Relaxed surfaces of HfInIr2 (Fm-3m)

Miller indices refer to the conventional cell with roughly a = 6.4 Å. A slab's termination, or an adsorbate's site, needn't be the most stable one. Unless it was free, the lattice is the bulk crystal's, which may come from another functional.

A (110) slab (7 Hf, 7 In and 14 Ir atoms), relaxed in PBEsol:
28
Lattice="4.5611 0 0 0 6.4504 0 0 0 28.6834" pbc="T T F"
In 0 3.225 7.142
Hf 0 0 7.572
Ir 2.281 1.673 7.682
Ir 2.281 4.777 7.682
In 2.281 0 9.81
Ir 0 1.619 9.783
Hf 2.281 3.225 9.775
Ir 0 4.831 9.783
Hf 0 0 12.04
Ir 2.281 1.606 12.108
In 0 3.225 12.062
Ir 2.281 4.845 12.108
In 2.281 0 14.342
Ir 0 1.61 14.342
Hf 2.281 3.225 14.342
Ir 0 4.84 14.342
Hf 0 0 16.643
Ir 2.281 1.606 16.576
In 0 3.225 16.621
Ir 2.281 4.845 16.576
In 2.281 0 18.874
Ir 0 1.619 18.9
Hf 2.281 3.225 18.909
Ir 0 4.831 18.9
Ir 2.281 1.673 21.002
Ir 2.281 4.777 21.002
Hf 0 0 21.112
In 0 3.225 21.542

A (331) slab (14 Hf, 14 In and 28 Ir atoms), relaxed in PBEsol:
56
Lattice="9.1223 0 0 2.2806 9.9408 0 0 0 25.3588" pbc="T T F"
Hf 2.292 9.641 7.792
In 2.319 6.49 7.889
In 6.847 6.737 8.019
Ir 4.444 8.106 8.218
Ir 9.294 8.096 8.227
Ir 4.602 5.244 8.817
Ir 9.12 5.302 8.81
Hf 2.232 3.687 9.034
Hf 6.901 3.718 8.981
In 2.487 0.59 9.305
In 6.639 0.592 9.269
Ir 9.129 1.96 9.345
Ir 4.566 2.298 9.455
Ir 6.848 8.814 10.085
Ir 2.291 8.866 10.188
Hf 4.542 7.249 10.571
Hf 9.145 7.277 10.601
Ir 2.267 5.69 10.933
Ir 6.863 5.703 10.852
In 9.124 4.137 11.256
In 4.562 4.202 11.313
Ir 2.271 2.61 11.502
Ir 6.859 2.604 11.466
Hf 4.568 1.062 11.814
Hf 9.121 1.081 11.881
Ir 4.536 9.493 12.157
Ir 9.154 9.524 12.167
In 6.839 7.881 12.615
In 2.284 7.815 12.744
Ir 4.587 6.203 13.202
Ir 9.09 6.172 13.191
Hf 2.274 4.693 13.545
Hf 6.843 4.674 13.478
Ir 4.571 3.145 13.857
Ir 9.105 3.151 13.892
In 2.28 1.553 14.046
In 6.84 1.619 14.103
Ir 4.575 0.065 14.426
Ir 9.101 0.052 14.506
Hf 4.58 8.447 14.788
Hf 9.099 8.419 14.758
Ir 6.832 6.83 15.171
Ir 2.275 6.882 15.274
Ir 2.275 3.457 15.904
Ir 6.835 3.795 16.013
In 4.354 5.165 16.054
In 9.325 5.163 16.09
Hf 4.609 2.068 16.325
Hf 9.063 2.037 16.377
Ir 2.24 0.511 16.542
Ir 6.844 0.453 16.549
Ir 4.678 7.59 17.141
Ir 8.951 7.6 17.132
In 2.275 8.959 17.34
In 6.803 9.206 17.469
Hf 6.83 6.055 17.567

A (211) slab (8 Hf, 8 In and 16 Ir atoms), relaxed in PBEsol:
32
Lattice="4.5611 0 0 0 11.1725 0 0 0 24.2168" pbc="T T F"
In 0 5.922 7.326
Hf 0 0.209 7.658
Ir 0 8.63 7.723
Ir 0 3.244 7.774
In 2.281 2.123 8.511
Hf 2.281 7.662 8.692
Ir 2.281 4.967 8.791
Ir 2.281 10.508 8.755
Ir 0 1.092 10.106
Hf 0 3.915 10.154
Ir 0 6.667 10.162
In 0 9.451 10.205
Hf 2.281 0.065 11.407
Ir 2.281 2.796 11.373
In 2.281 5.605 11.418
Ir 2.281 8.379 11.42
In 0 1.843 12.799
Ir 0 4.653 12.844
Hf 0 7.383 12.81
Ir 0 10.242 12.797
In 2.281 9.169 14.012
Ir 2.281 0.781 14.055
Hf 2.281 3.533 14.063
Ir 2.281 6.356 14.111
Ir 0 2.482 15.426
Ir 0 8.113 15.462
Hf 0 10.959 15.525
In 0 5.325 15.705
Ir 2.281 4.204 16.443
Ir 2.281 9.99 16.494
Hf 2.281 7.239 16.559
In 2.281 1.527 16.891

A (210) slab (16 Hf, 16 In and 32 Ir atoms), relaxed in PBEsol:
64
Lattice="7.9001 0 0 -2.6334 11.7768 0 0 0 26.5389" pbc="T T F"
Ir 6.433 2.66 7.826
In 4.939 4.883 7.77
Ir -0.262 5.143 7.836
In 0.058 10.578 8.084
Hf 4.044 1.802 8.319
Hf -1.2 7.527 8.292
Ir 1.512 1.106 9.07
Ir 2.71 3.982 9.082
In 1.605 6.52 9.148
Ir 4.212 7.109 9.118
Ir 5.497 9.855 9.08
In 6.741 0.373 9.156
Hf 2.781 9.389 9.602
Hf 0.101 3.436 9.74
Ir 0.199 8.707 10.325
Ir 1.494 11.747 10.348
Ir 5.329 2.822 10.428
Ir -1.132 5.898 10.411
Hf 4.079 5.252 11.012
Hf -1.225 11.133 11.064
In 2.666 2.295 11.201
In 5.401 8.245 11.211
Ir 2.672 7.624 11.728
Ir -0.035 1.63 11.819
Ir 1.422 4.8 11.79
Ir 3.963 10.623 11.755
In 6.681 4.109 12.513
In 1.316 9.978 12.536
Hf 5.273 1.138 12.579
Hf 0.079 7.062 12.567
Ir 4.016 3.582 13.223
Ir 5.285 6.415 13.214
Ir 2.568 0.54 13.316
Ir -1.335 9.484 13.325
In 7.803 0.013 14.026
Hf 1.31 2.983 13.96
In 2.634 5.92 14.002
Hf 3.871 8.837 13.972
Ir 6.618 2.492 14.72
Ir 2.528 11.098 14.749
Ir -0.013 5.276 14.784
Ir 1.278 8.275 14.81
In 3.918 1.826 15.337
In -1.451 7.654 15.328
Hf 5.175 4.766 15.474
Hf -0.129 10.647 15.527
Ir 1.255 1.299 16.111
Ir 5.082 10.001 16.128
Ir 2.456 4.152 16.191
Ir 3.751 7.192 16.214
Hf 6.483 0.686 16.799
Hf 1.169 6.51 16.937
In -0.157 3.749 17.383
Ir -0.262 8.79 17.42
In 2.345 9.379 17.39
Ir 3.873 0.14 17.457
Ir 5.071 3.016 17.469
Ir 6.353 6.044 17.459
Hf 2.54 2.32 18.22
Hf 5.15 8.371 18.247
In 3.892 5.321 18.454
Ir 0.151 1.461 18.713
Ir 4.212 10.756 18.702
In -0.989 11.015 18.769

A (110) slab (21 Hf, 21 In and 42 Ir atoms), relaxed in PBEsol:
84
Lattice="7.9001 0 0 0 11.1725 0 0 0 28.6834" pbc="T T F"
In 2.984 1.365 7.091
In 0.35 5.089 7.091
In 5.617 8.813 7.091
Hf 5.6 3.251 7.534
Hf 2.967 6.975 7.534
Hf 0.333 10.699 7.534
Ir 5.554 0.378 7.629
Ir 0.423 2.337 7.629
Ir 2.921 4.103 7.629
Ir 5.69 6.061 7.629
Ir 0.287 7.827 7.629
Ir 3.057 9.786 7.629
Ir 1.641 0.496 9.724
Ir 4.25 2.34 9.724
Hf 1.612 3.305 9.745
Ir 6.908 4.22 9.724
Ir 1.617 6.065 9.724
Hf 6.878 7.03 9.745
Ir 4.275 7.944 9.724
Ir 6.884 9.789 9.724
Hf 4.245 10.754 9.745
In 6.883 1.436 9.75
In 4.25 5.16 9.75
In 1.617 8.885 9.75
Ir 5.464 0.675 12.048
In 2.812 1.608 12.032
Ir 0.174 2.521 12.048
Hf 5.449 3.464 12.015
Ir 2.83 4.399 12.048
In 0.179 5.332 12.032
Ir 5.441 6.245 12.048
Hf 2.816 7.188 12.015
Ir 0.197 8.123 12.048
In 5.445 9.056 12.032
Ir 2.808 9.969 12.048
Hf 0.182 10.913 12.015
Hf 3.947 0.002 14.329
Ir 1.317 0.935 14.33
In 6.581 1.865 14.329
Ir 3.944 2.794 14.329
Hf 1.314 3.727 14.329
Ir 6.584 4.66 14.33
In 3.947 5.589 14.329
Ir 1.31 6.518 14.329
Hf 6.581 7.451 14.329
Ir 3.951 8.384 14.33
In 1.314 9.313 14.329
Ir 6.577 10.242 14.329
Hf 7.712 0.265 16.644
Ir 5.087 1.208 16.61
In 2.449 2.121 16.627
Ir 7.697 3.054 16.61
Hf 5.079 3.989 16.644
Ir 2.453 4.932 16.61
In 7.716 5.846 16.627
Ir 5.064 6.779 16.61
Hf 2.445 7.713 16.644
Ir 7.72 8.656 16.61
In 5.082 9.57 16.627
Ir 2.43 10.503 16.61
Hf 3.649 0.424 18.914
Ir 1.011 1.389 18.935
In 6.278 2.293 18.909
Ir 3.62 3.233 18.935
Hf 1.016 4.148 18.914
Ir 6.277 5.113 18.935
In 3.644 6.017 18.909
Ir 0.986 6.957 18.935
Hf 6.283 7.872 18.914
Ir 3.644 8.837 18.935
In 1.011 9.741 18.909
Ir 6.253 10.681 18.935
Ir 4.838 1.392 21.03
Ir 7.607 3.351 21.03
Ir 2.204 5.116 21.03
Ir 4.973 7.075 21.03
Ir 7.471 8.84 21.03
Ir 2.34 10.799 21.03
Hf 7.561 0.478 21.125
Hf 4.928 4.202 21.125
Hf 2.294 7.927 21.125
In 2.277 2.364 21.568
In 7.544 6.088 21.568
In 4.911 9.813 21.568
